Relaxed structures: Ta3Ru4Zn

In Ta3Ru4Zn, every Ta atom was replaced by Ti, Cr, Mn or Hf. Each began in the structure of Ta3Ru4Zn, and the atoms and the lattice relaxed within its symmetry.

Ta3Ru4Zn (R-3m), relaxed in PBEsol:
{"group": "R-3m", "cell": {"a": 4.375, "c": 21.526}, "sites": [["Ru", "6c", 0, 0, 0.124], ["Ru", "6c", 0, 0, 0.3741], ["Ta", "3a", 0, 0, 0], ["Ta", "6c", 0, 0, 0.2459], ["Zn", "3b", 0, 0, 0.5]]}

Ti3Ru4Zn (R-3m), relaxed in HSE06:
{"group": "R-3m", "cell": {"a": 4.315, "c": 20.778}, "sites": [["Ru", "6c", 0, 0, 0.1212], ["Ru", "6c", 0, 0, 0.3741], ["Ti", "3a", 0, 0, 0], ["Ti", "6c", 0, 0, 0.2448], ["Zn", "3b", 0, 0, 0.5]]}

Mn3Ru4Zn (R-3m), spin-polarized, relaxed in r2SCAN (doubtful):
{"group": "R-3m", "cell": {"a": 4.228, "c": 20.703}, "sites": [["Mn", "3a", 0, 0, 0], ["Mn", "6c", 0, 0, 0.2487], ["Ru", "6c", 0, 0, 0.1233], ["Ru", "6c", 0, 0, 0.374], ["Zn", "3b", 0, 0, 0.5]]}

Hf3Ru4Zn (R-3m), relaxed in HSE06:
{"group": "R-3m", "cell": {"a": 4.51, "c": 21.715}, "sites": [["Hf", "3a", 0, 0, 0], ["Hf", "6c", 0, 0, 0.2437], ["Ru", "6c", 0, 0, 0.1224], ["Ru", "6c", 0, 0, 0.3753], ["Zn", "3b", 0, 0, 0.5]]}

Mn3Ru4Zn (R-3m), held on the lattice of Ta3Ru4Zn, spin-polarized, relaxed in PBEsol:
{"group": "R-3m", "cell": {"a": 4.375, "c": 21.526}, "sites": [["Mn", "3a", 0, 0, 0], ["Mn", "6c", 0, 0, 0.2487], ["Ru", "6c", 0, 0, 0.1212], ["Ru", "6c", 0, 0, 0.3723], ["Zn", "3b", 0, 0, 0.5]]}

Mn3Ru4Zn (R-3m), held on the lattice of Ta3Ru4Zn, spin-polarized, relaxed in r2SCAN (doubtful):
{"group": "R-3m", "cell": {"a": 4.395, "c": 21.632}, "sites": [["Mn", "3a", 0, 0, 0], ["Mn", "6c", 0, 0, 0.2494], ["Ru", "6c", 0, 0, 0.1235], ["Ru", "6c", 0, 0, 0.3744], ["Zn", "3b", 0, 0, 0.5]]}
